Relaxed structures from a DFT study of As substituting for Si at the Σ7 (321)[-111] symmetric tilt grain boundary in diamond-cubic Si

They can include metastable forms and reference structures, such as a clean host or a free molecule. Learned potentials proposed many of the starting structures, and made any amorphous part.

A periodic cell (AsSi251, charge +1), relaxed in r2SCAN:
252
Lattice="12.5729 -5.8805 0 3.1432 11.7609 0 0 0 30.6674" pbc="T T T"
Si 6.676 -1.771 0.157
Si 3.533 4.11 0.157
Si 12.962 4.109 0.157
Si 5.877 0.253 0.954
Si 2.734 6.134 0.954
Si 12.163 6.134 0.953
Si 3.556 0.43 1.091
Si 12.985 0.43 1.091
Si 9.842 6.31 1.091
Si 13.009 -3.332 1.232
Si 9.866 2.548 1.233
Si 6.722 8.429 1.232
Si 2.772 2.526 1.685
Si 12.202 2.526 1.686
Si 9.058 8.406 1.685
Si 9.789 -1.373 2.038
Si 6.646 4.508 2.039
Si 3.502 10.388 2.039
Si 12.12 -1.379 2.207
Si 8.977 4.501 2.207
Si 5.834 10.381 2.208
Si 12.251 -5.076 2.731
Si 9.108 0.805 2.732
Si 5.965 6.686 2.732
Si 6.783 0.823 2.99
Si 3.64 6.704 2.989
Si 13.069 6.704 2.989
Si 9.04 -2.964 3.615
Si 5.897 2.917 3.615
Si 2.755 8.797 3.616
Si 6.694 -2.931 3.809
Si 3.551 2.95 3.809
Si 12.981 2.949 3.81
Si 3.552 -0.885 4.369
Si 12.982 -0.884 4.368
Si 5.922 -0.824 4.441
Si 9.838 4.996 4.368
Si 2.779 5.057 4.44
Si 12.208 5.057 4.44
Si 0.43 1.223 4.994
Si 9.859 1.224 4.995
Si 6.716 7.104 4.995
Si 2.769 1.206 5.151
Si 12.198 1.206 5.153
Si 9.055 7.087 5.152
Si 12.213 -2.574 5.799
Si 9.853 -2.529 5.783
Si 9.071 3.307 5.801
Si 6.711 3.352 5.783
Si 3.569 9.232 5.785
Si 5.93 9.188 5.803
Si 9.063 -0.437 6.51
Si 5.922 5.444 6.51
Si 15.35 5.444 6.509
Si 6.705 -0.412 6.6
Si 3.563 5.47 6.599
Si 12.992 5.469 6.599
Si 9.057 -4.183 7.269
Si 3.561 1.643 7.322
Si 12.99 1.646 7.326
Si 5.916 1.698 7.27
Si 9.845 7.525 7.324
Si 2.772 7.579 7.272
Si 5.926 -2.114 8.024
Si 12.999 -2.148 7.984
Si 9.853 3.733 7.987
Si 2.779 3.765 8.017
Si 12.207 3.767 8.02
Si 6.714 9.613 7.99
Si 2.782 -0.061 8.75
Si 12.205 -0.065 8.748
Si 0.421 -0.044 8.721
Si 9.844 -0.04 8.725
Si 6.705 5.84 8.723
Si 9.066 5.82 8.751
Si 9.84 -3.758 9.441
Si 12.197 -3.83 9.415
Si 6.701 2.124 9.44
Si 9.059 2.055 9.427
Si 5.919 7.934 9.429
Si 3.561 8.01 9.441
Si 6.699 -1.681 10.208
Si 3.561 4.2 10.194
Si 5.91 4.196 10.247
Si 12.985 4.204 10.199
Si 9.053 -1.685 10.251
Si 2.762 10.081 10.25
Si 3.582 0.353 10.927
Si 13.016 0.377 10.921
Si 5.939 0.463 10.901
Si 9.861 6.238 10.929
Si 2.799 6.34 10.892
Si 12.22 6.342 10.9
Si 12.986 -3.44 11.586
Si 2.782 2.46 11.573
Si 9.829 2.46 11.601
Si 12.2 2.47 11.583
Si 6.685 8.336 11.605
Si 9.059 8.339 11.587
Si 12.14 -1.357 12.279
Si 9.014 4.541 12.348
Si 5.875 10.42 12.349
Si 9.817 -1.266 12.495
Si 6.687 4.611 12.478
Si 3.551 10.493 12.48
Si 6.721 0.923 13.082
Si 3.576 6.821 13.07
Si 13.003 6.807 13.081
Si 12.217 -5.023 13.161
Si 9.082 0.867 13.175
Si 5.942 6.732 13.18
Si 6.845 -3.002 13.683
Si 3.704 2.866 13.675
Si 13.138 2.892 13.674
Si 9.127 -2.907 14.065
Si 5.989 2.982 14.059
Si 2.845 8.867 14.06
Si 5.905 -0.946 14.183
Si 2.818 4.94 14.207
Si 12.185 4.939 14.182
Si 3.636 -1.661 14.458
As 13.055 -1.656 14.458
Si 9.916 4.225 14.461
Si 13.037 -4.026 15.178
Si 9.86 1.919 15.172
Si 6.727 7.798 15.17
Si 2.774 1.77 15.5
Si 12.172 1.788 15.475
Si 9.037 7.651 15.491
Si 3.55 -0.266 16.294
Si 13.021 -0.196 16.323
Si 9.833 5.626 16.292
Si 5.873 -0.428 16.424
Si 12.155 5.448 16.425
Si 2.763 5.451 16.448
Si 8.981 -2.55 16.572
Si 5.856 3.334 16.573
Si 2.704 9.217 16.568
Si 6.645 -2.527 17.024
Si 3.523 3.345 17.043
Si 12.943 3.353 17.026
Si 12.198 -4.501 17.393
Si 9.067 1.375 17.38
Si 5.935 7.257 17.379
Si 9.866 -4.503 17.549
Si 6.735 1.377 17.549
Si 3.604 7.276 17.556
Si 9.742 -0.806 18.066
Si 6.606 5.077 18.077
Si 3.463 10.956 18.071
Si 2.644 -0.821 18.332
Si 12.07 -0.833 18.323
Si 8.932 5.058 18.33
Si 12.965 -2.917 18.963
Si 9.813 2.963 18.958
Si 6.673 8.846 18.96
Si 12.16 2.932 19.148
Si 2.736 2.929 19.163
Si 9.02 8.813 19.151
Si 5.876 0.886 19.712
Si 2.735 6.767 19.712
Si 12.158 6.765 19.713
Si 3.507 0.821 19.788
Si 12.938 0.825 19.773
Si 9.788 6.705 19.784
Si 8.999 -1.223 20.336
Si 5.856 4.658 20.34
Si 15.28 4.661 20.337
Si 6.659 -1.206 20.493
Si 3.517 4.677 20.499
Si 12.942 4.674 20.493
Si 12.143 -3.35 21.13
Si 9.783 -3.307 21.144
Si 9.002 2.53 21.127
Si 6.642 2.574 21.145
Si 5.859 8.411 21.128
Si 3.499 8.458 21.143
Si 0.362 0.438 21.854
Si 2.721 0.412 21.946
Si 9.792 0.437 21.852
Si 12.15 0.41 21.935
Si 6.649 6.319 21.855
Si 9.007 6.294 21.944
Si 12.941 -1.697 22.614
Si 9.796 4.184 22.614
Si 6.655 10.064 22.615
Si 5.868 -1.643 22.666
Si 2.723 4.238 22.669
Si 12.152 4.237 22.666
Si 9.001 -3.731 23.331
Si 5.859 2.15 23.331
Si 2.715 8.031 23.329
Si 3.505 2.116 23.365
Si 12.934 2.115 23.358
Si 9.79 7.997 23.364
Si 9.007 0.042 24.065
Si 6.646 0.062 24.093
Si 3.502 5.945 24.093
Si 5.863 5.923 24.067
Si 12.932 5.942 24.092
Si 15.292 5.923 24.066
Si 9.795 -2.052 24.77
Si 12.153 -2.123 24.784
Si 6.652 3.829 24.77
Si 9.01 3.758 24.784
Si 5.867 9.638 24.784
Si 3.509 9.71 24.769
Si 2.725 1.681 25.544
Si 12.154 1.68 25.54
Si 9.011 7.561 25.544
Si 12.949 -4.194 25.589
Si 9.805 1.686 25.589
Si 6.662 7.566 25.59
Si 3.488 -0.459 26.242
Si 12.918 -0.459 26.241
Si 9.774 5.421 26.242
Si 5.846 -0.357 26.27
Si 2.703 5.524 26.27
Si 12.132 5.523 26.269
Si 6.65 -2.459 26.922
Si 9.02 -2.457 26.942
Si 3.506 3.422 26.922
Si 5.876 3.424 26.942
Si 12.936 3.421 26.919
Si 2.733 9.304 26.941
Si 9.84 -4.538 27.683
Si 6.697 1.343 27.683
Si 3.554 7.224 27.683
Si 12.165 -4.61 27.819
Si 9.022 1.27 27.819
Si 5.879 7.151 27.819
Si 2.695 -0.922 28.421
Si 12.125 -0.922 28.42
Si 8.982 4.958 28.421
Si 9.767 -0.855 28.509
Si 6.624 5.025 28.51
Si 3.481 10.906 28.509
Si 2.576 3.003 29.019
Si 12.006 3.002 29.018
Si 8.862 8.883 29.019
Si 12.866 -2.974 29.391
Si 9.723 2.906 29.392
Si 6.58 8.787 29.392
Si 3.521 0.948 29.516
Si 12.951 0.947 29.515
Si 9.807 6.828 29.515
Si 5.792 1.659 29.794
Si 2.648 7.539 29.794
Si 12.077 7.539 29.793
Si 8.984 -1.918 30.501
Si 5.841 3.963 30.501
Si 2.698 9.843 30.501

A periodic cell (AsSi251, charge +1), relaxed in r2SCAN:
252
Lattice="12.5729 -5.8805 0 3.1432 11.7609 0 0 0 30.6674" pbc="T T T"
Si 6.676 -1.771 0.159
Si 3.533 4.109 0.16
Si 12.963 4.109 0.16
Si 5.878 0.254 0.957
Si 2.734 6.134 0.957
Si 12.165 6.134 0.957
Si 3.556 0.429 1.093
Si 12.986 0.429 1.093
Si 9.843 6.31 1.093
Si 13.01 -3.333 1.237
Si 9.867 2.548 1.237
Si 6.723 8.428 1.237
Si 2.773 2.525 1.689
Si 12.203 2.525 1.689
Si 9.059 8.406 1.688
Si 9.79 -1.374 2.042
Si 6.647 4.507 2.042
Si 3.504 10.386 2.043
Si 12.122 -1.38 2.211
Si 8.979 4.501 2.211
Si 5.835 10.381 2.211
Si 12.252 -5.077 2.735
Si 9.109 0.804 2.736
Si 5.965 6.685 2.736
Si 6.784 0.823 2.993
Si 3.641 6.703 2.993
Si 13.07 6.703 2.993
Si 9.042 -2.964 3.619
Si 5.899 2.917 3.619
Si 2.756 8.796 3.62
Si 6.695 -2.932 3.812
Si 3.552 2.948 3.812
Si 12.982 2.948 3.812
Si 3.554 -0.886 4.373
Si 12.984 -0.886 4.372
Si 5.924 -0.825 4.444
Si 9.84 4.995 4.372
Si 2.78 5.055 4.445
Si 12.21 5.056 4.444
Si 0.432 1.222 4.999
Si 9.861 1.223 4.999
Si 6.718 7.103 5
Si 2.771 1.206 5.155
Si 12.2 1.205 5.155
Si 9.057 7.086 5.155
Si 12.216 -2.575 5.804
Si 9.856 -2.53 5.787
Si 9.073 3.306 5.804
Si 6.713 3.351 5.788
Si 3.57 9.23 5.789
Si 5.93 9.187 5.806
Si 9.067 -0.437 6.514
Si 5.923 5.443 6.515
Si 15.353 5.443 6.514
Si 6.708 -0.413 6.604
Si 3.565 5.467 6.605
Si 12.994 5.468 6.603
Si 9.061 -4.184 7.274
Si 3.562 1.643 7.327
Si 12.992 1.643 7.327
Si 5.918 1.697 7.274
Si 9.848 7.524 7.327
Si 2.774 7.576 7.277
Si 5.925 -2.115 8.025
Si 13 -2.149 7.99
Si 9.857 3.731 7.99
Si 2.781 3.764 8.027
Si 12.21 3.765 8.023
Si 6.714 9.612 7.992
Si 0.422 -0.043 8.726
Si 9.852 -0.042 8.727
Si 6.708 5.838 8.728
Si 2.783 -0.062 8.753
Si 12.213 -0.063 8.753
Si 9.069 5.818 8.753
Si 9.847 -3.757 9.444
Si 12.205 -3.829 9.428
Si 6.705 2.123 9.444
Si 9.063 2.053 9.43
Si 5.92 7.932 9.431
Si 3.562 8.002 9.447
Si 6.704 -1.68 10.205
Si 3.561 4.199 10.208
Si 12.989 4.2 10.203
Si 2.765 10.075 10.249
Si 9.053 -1.685 10.25
Si 5.91 4.194 10.252
Si 3.583 0.357 10.931
Si 13.012 0.358 10.929
Si 5.94 0.461 10.901
Si 9.868 6.238 10.929
Si 2.797 6.339 10.907
Si 12.225 6.34 10.9
Si 12.98 -3.424 11.601
Si 2.777 2.458 11.586
Si 9.838 2.458 11.603
Si 12.208 2.46 11.582
Si 6.695 8.337 11.603
Si 9.065 8.34 11.583
Si 12.161 -1.342 12.342
Si 9.021 4.539 12.347
Si 5.874 10.419 12.343
Si 9.836 -1.269 12.48
Si 6.695 4.612 12.482
Si 3.549 10.488 12.478
Si 6.736 0.92 13.081
Si 3.592 6.8 13.087
Si 13.015 6.803 13.079
Si 12.228 -5.029 13.164
Si 9.093 0.856 13.171
Si 5.95 6.736 13.173
Si 6.852 -3.003 13.681
Si 3.708 2.873 13.687
Si 13.137 2.88 13.679
Si 9.135 -2.905 14.052
Si 5.992 2.971 14.052
Si 2.847 8.854 14.052
Si 5.909 -0.947 14.178
Si 2.766 4.93 14.189
Si 12.196 4.935 14.18
Si 3.638 -1.658 14.452
Si 13.066 -1.658 14.453
Si 9.925 4.226 14.458
Si 13.006 -3.963 15.154
Si 9.868 1.922 15.163
Si 6.733 7.801 15.163
Si 2.738 1.752 15.481
Si 12.176 1.782 15.487
Si 9.041 7.655 15.49
Si 3.558 -0.259 16.285
Si 12.964 -0.249 16.276
Si 9.841 5.631 16.286
Si 5.877 -0.431 16.421
Si 2.709 5.48 16.43
Si 12.164 5.454 16.423
Si 8.994 -2.545 16.561
Si 5.864 3.339 16.564
Si 2.701 9.217 16.559
Si 6.658 -2.526 17.02
Si 3.508 3.382 16.952
Si 12.941 3.357 17.022
Si 12.211 -4.52 17.357
Si 9.074 1.379 17.372
Si 5.931 7.263 17.369
Si 9.875 -4.494 17.549
Si 6.739 1.379 17.538
Si 3.6 7.274 17.544
Si 9.74 -0.807 18.069
Si 6.612 5.085 18.063
Si 3.452 10.949 18.072
Si 2.635 -0.83 18.31
Si 12.071 -0.802 18.32
Si 8.938 5.06 18.323
Si 12.891 -2.923 18.953
Si 9.814 2.965 18.954
Si 6.676 8.844 18.958
As 2.733 2.931 19.136
Si 12.161 2.937 19.144
Si 9.023 8.814 19.143
Si 5.894 0.893 19.704
Si 2.721 6.779 19.695
Si 12.16 6.766 19.708
Si 3.527 0.77 19.795
Si 12.927 0.83 19.787
Si 9.789 6.706 19.781
Si 8.995 -1.217 20.334
Si 5.872 4.655 20.325
Si 15.277 4.652 20.334
Si 6.653 -1.209 20.495
Si 3.536 4.716 20.524
Si 12.938 4.675 20.495
Si 12.14 -3.355 21.143
Si 9.775 -3.304 21.14
Si 9.006 2.533 21.124
Si 5.858 8.412 21.123
Si 3.498 8.452 21.149
Si 6.645 2.574 21.151
Si 0.353 0.427 21.855
Si 9.787 0.439 21.855
Si 12.145 0.417 21.945
Si 6.644 6.321 21.855
Si 9.006 6.293 21.939
Si 2.71 0.419 21.953
Si 12.932 -1.692 22.618
Si 9.794 4.184 22.616
Si 6.654 10.064 22.611
Si 5.866 -1.641 22.668
Si 2.713 4.229 22.676
Si 12.15 4.239 22.668
Si 9 -3.73 23.331
Si 5.861 2.15 23.335
Si 2.71 8.031 23.333
Si 3.509 2.115 23.372
Si 12.93 2.118 23.368
Si 9.787 7.996 23.363
Si 9.006 0.044 24.069
Si 6.645 0.062 24.097
Si 3.502 5.946 24.092
Si 5.863 5.923 24.067
Si 12.928 5.943 24.095
Si 15.289 5.922 24.072
Si 9.791 -2.052 24.772
Si 12.15 -2.124 24.789
Si 6.652 3.83 24.775
Si 9.01 3.758 24.786
Si 5.865 9.643 24.783
Si 3.506 9.709 24.773
Si 12.152 1.681 25.547
Si 9.011 7.562 25.544
Si 12.946 -4.196 25.594
Si 2.722 1.68 25.55
Si 9.803 1.686 25.594
Si 6.661 7.569 25.589
Si 3.487 -0.46 26.245
Si 12.915 -0.459 26.245
Si 9.773 5.422 26.245
Si 5.845 -0.357 26.274
Si 2.7 5.521 26.27
Si 12.131 5.524 26.273
Si 6.648 -2.459 26.925
Si 9.018 -2.457 26.945
Si 3.506 3.422 26.926
Si 5.876 3.424 26.946
Si 12.934 3.422 26.925
Si 2.731 9.304 26.945
Si 9.839 -4.537 27.686
Si 6.696 1.344 27.687
Si 3.553 7.224 27.683
Si 12.164 -4.611 27.824
Si 9.021 1.271 27.823
Si 5.878 7.152 27.819
Si 2.694 -0.922 28.424
Si 12.124 -0.923 28.424
Si 8.981 4.958 28.423
Si 9.766 -0.855 28.513
Si 6.623 5.026 28.512
Si 3.48 10.905 28.513
Si 2.575 3.003 29.023
Si 12.005 3.003 29.022
Si 8.861 8.883 29.022
Si 12.865 -2.975 29.397
Si 9.722 2.906 29.396
Si 6.579 8.786 29.395
Si 3.521 0.948 29.518
Si 12.95 0.947 29.517
Si 9.807 6.828 29.518
Si 5.791 1.659 29.798
Si 2.648 7.537 29.795
Si 12.077 7.539 29.797
Si 8.984 -1.918 30.505
Si 5.841 3.963 30.505
Si 2.698 9.841 30.505

A periodic cell (AsSi251, charge +1), relaxed in r2SCAN:
252
Lattice="12.5729 -5.8805 0 3.1432 11.7609 0 0 0 30.6674" pbc="T T T"
Si 6.675 -1.771 0.158
Si 3.533 4.109 0.158
Si 12.962 4.109 0.156
Si 5.877 0.253 0.955
Si 2.734 6.134 0.955
Si 12.163 6.133 0.955
Si 3.555 0.429 1.091
Si 12.985 0.429 1.091
Si 9.842 6.309 1.091
Si 13.009 -3.333 1.235
Si 9.866 2.548 1.234
Si 6.723 8.428 1.235
Si 2.772 2.525 1.686
Si 12.202 2.525 1.685
Si 9.059 8.406 1.686
Si 9.789 -1.374 2.04
Si 6.646 4.507 2.04
Si 3.503 10.387 2.04
Si 12.121 -1.38 2.208
Si 8.978 4.5 2.208
Si 5.835 10.381 2.209
Si 12.251 -5.077 2.733
Si 9.108 0.804 2.732
Si 5.965 6.685 2.733
Si 6.783 0.823 2.99
Si 3.64 6.703 2.99
Si 13.069 6.703 2.99
Si 9.041 -2.965 3.616
Si 5.898 2.916 3.616
Si 2.755 8.797 3.617
Si 6.694 -2.932 3.81
Si 3.551 2.949 3.81
Si 12.981 2.948 3.809
Si 3.553 -0.885 4.37
Si 12.983 -0.886 4.37
Si 5.922 -0.825 4.442
Si 9.839 4.995 4.37
Si 2.779 5.056 4.442
Si 12.209 5.055 4.442
Si 0.43 1.223 4.996
Si 9.86 1.223 4.995
Si 6.717 7.104 4.997
Si 2.769 1.206 5.153
Si 12.199 1.205 5.152
Si 9.056 7.086 5.153
Si 12.215 -2.575 5.802
Si 9.855 -2.53 5.785
Si 9.072 3.306 5.802
Si 6.711 3.351 5.785
Si 3.568 9.231 5.786
Si 5.928 9.187 5.803
Si 9.065 -0.438 6.51
Si 5.922 5.443 6.511
Si 15.351 5.443 6.512
Si 6.706 -0.413 6.601
Si 3.563 5.468 6.601
Si 12.993 5.467 6.601
Si 9.059 -4.185 7.271
Si 3.561 1.644 7.325
Si 12.991 1.643 7.324
Si 5.916 1.697 7.271
Si 9.847 7.524 7.324
Si 2.773 7.577 7.272
Si 5.922 -2.116 8.021
Si 12.999 -2.149 7.988
Si 9.855 3.731 7.988
Si 2.78 3.765 8.022
Si 12.209 3.763 8.022
Si 6.711 9.612 7.989
Si 0.42 -0.042 8.724
Si 9.85 -0.042 8.723
Si 6.707 5.838 8.724
Si 2.781 -0.061 8.752
Si 12.211 -0.063 8.75
Si 9.068 5.817 8.75
Si 9.845 -3.758 9.441
Si 12.203 -3.828 9.426
Si 6.703 2.123 9.441
Si 9.061 2.052 9.427
Si 5.918 7.932 9.428
Si 3.561 8.003 9.442
Si 6.699 -1.681 10.201
Si 9.048 -1.687 10.243
Si 3.559 4.2 10.201
Si 5.908 4.195 10.247
Si 12.989 4.198 10.202
Si 2.765 10.075 10.247
Si 3.58 0.359 10.929
Si 13.012 0.358 10.927
Si 5.937 0.46 10.898
Si 9.866 6.236 10.927
Si 2.797 6.34 10.901
Si 12.224 6.338 10.897
Si 12.979 -3.424 11.6
Si 2.776 2.462 11.582
Si 9.835 2.456 11.6
Si 12.206 2.457 11.582
Si 6.692 8.336 11.601
Si 9.062 8.338 11.579
Si 12.153 -1.341 12.338
Si 9.017 4.537 12.342
Si 5.875 10.418 12.344
Si 9.829 -1.27 12.472
Si 6.691 4.611 12.477
Si 3.55 10.49 12.476
Si 6.724 0.924 13.078
Si 3.589 6.803 13.082
Si 13.018 6.796 13.075
Si 12.231 -5.028 13.165
Si 9.082 0.854 13.165
Si 5.949 6.735 13.173
Si 6.848 -3.002 13.677
Si 3.698 2.885 13.682
Si 13.141 2.873 13.678
Si 9.132 -2.91 14.038
Si 5.985 2.979 14.05
Si 2.85 8.857 14.051
Si 5.907 -0.946 14.176
Si 2.749 4.943 14.186
Si 12.193 4.929 14.178
Si 13.052 -1.679 14.448
Si 3.637 -1.659 14.454
Si 9.921 4.224 14.454
Si 13.019 -3.975 15.16
Si 9.865 1.917 15.156
Si 6.733 7.799 15.164
Si 2.755 1.767 15.487
Si 12.171 1.788 15.495
Si 9.044 7.655 15.488
Si 13.028 -0.238 16.243
Si 3.552 -0.258 16.285
Si 9.835 5.626 16.285
Si 5.874 -0.429 16.419
Si 2.759 5.448 16.437
Si 12.156 5.453 16.419
Si 8.995 -2.561 16.546
Si 5.861 3.335 16.56
Si 2.71 9.222 16.558
Si 6.657 -2.522 17.023
Si 3.525 3.342 17.016
Si 12.95 3.362 17.019
Si 12.202 -4.511 17.359
Si 9.068 1.392 17.366
Si 5.936 7.257 17.371
Si 9.874 -4.504 17.548
Si 6.732 1.376 17.544
Si 3.604 7.274 17.541
Si 9.684 -0.805 18.062
Si 6.604 5.077 18.069
Si 3.466 10.957 18.074
Si 2.648 -0.822 18.322
As 12.077 -0.813 18.324
Si 8.93 5.063 18.322
Si 12.979 -2.971 18.972
Si 9.807 2.968 18.959
Si 6.674 8.845 18.954
Si 2.755 2.941 19.144
Si 12.154 2.949 19.135
Si 9.022 8.812 19.145
Si 5.874 0.891 19.706
Si 2.755 6.765 19.701
Si 12.156 6.761 19.707
Si 3.501 0.821 19.782
Si 12.961 0.873 19.825
Si 9.787 6.704 19.782
Si 8.994 -1.225 20.349
Si 5.86 4.66 20.334
Si 15.283 4.659 20.334
Si 6.65 -1.204 20.488
Si 3.521 4.676 20.502
Si 12.946 4.675 20.499
Si 9.776 -3.314 21.145
Si 12.136 -3.346 21.14
Si 8.998 2.534 21.127
Si 6.638 2.575 21.145
Si 5.861 8.41 21.122
Si 3.498 8.46 21.147
Si 0.364 0.435 21.851
Si 2.722 0.415 21.942
Si 9.783 0.442 21.856
Si 6.647 6.319 21.854
Si 9.006 6.295 21.942
Si 12.14 0.403 21.956
Si 12.946 -1.699 22.622
Si 9.794 4.186 22.616
Si 6.653 10.064 22.611
Si 5.867 -1.642 22.665
Si 2.727 4.238 22.671
Si 12.149 4.238 22.667
Si 8.998 -3.731 23.334
Si 5.858 2.151 23.331
Si 2.716 8.03 23.331
Si 3.504 2.115 23.367
Si 12.936 2.12 23.363
Si 9.787 7.997 23.364
Si 9.003 0.041 24.07
Si 6.642 0.063 24.094
Si 3.503 5.944 24.097
Si 5.864 5.924 24.067
Si 12.93 5.943 24.094
Si 15.291 5.926 24.065
Si 9.793 -2.052 24.772
Si 12.151 -2.124 24.79
Si 6.65 3.829 24.771
Si 9.008 3.758 24.785
Si 5.868 9.639 24.783
Si 3.509 9.712 24.768
Si 2.725 1.681 25.546
Si 12.152 1.679 25.543
Si 9.01 7.562 25.544
Si 12.948 -4.196 25.592
Si 9.803 1.687 25.591
Si 6.661 7.567 25.591
Si 3.487 -0.46 26.243
Si 12.918 -0.459 26.244
Si 9.773 5.422 26.243
Si 5.845 -0.357 26.271
Si 2.703 5.524 26.273
Si 12.131 5.524 26.271
Si 6.648 -2.459 26.923
Si 9.018 -2.457 26.945
Si 3.506 3.422 26.924
Si 5.876 3.424 26.944
Si 12.936 3.421 26.92
Si 2.733 9.306 26.941
Si 9.839 -4.538 27.685
Si 6.696 1.344 27.684
Si 3.554 7.225 27.684
Si 12.164 -4.611 27.821
Si 9.021 1.27 27.821
Si 5.879 7.151 27.82
Si 2.695 -0.923 28.421
Si 12.124 -0.923 28.422
Si 8.981 4.958 28.422
Si 9.766 -0.856 28.511
Si 6.623 5.025 28.511
Si 3.48 10.905 28.51
Si 2.575 3.002 29.021
Si 12.005 3.002 29.018
Si 8.861 8.883 29.02
Si 12.866 -2.975 29.394
Si 9.722 2.906 29.393
Si 6.579 8.786 29.394
Si 3.521 0.947 29.516
Si 12.951 0.947 29.515
Si 9.807 6.828 29.516
Si 5.791 1.658 29.795
Si 2.648 7.539 29.794
Si 12.077 7.539 29.795
Si 8.984 -1.919 30.503
Si 5.841 3.962 30.503
Si 2.698 9.843 30.502
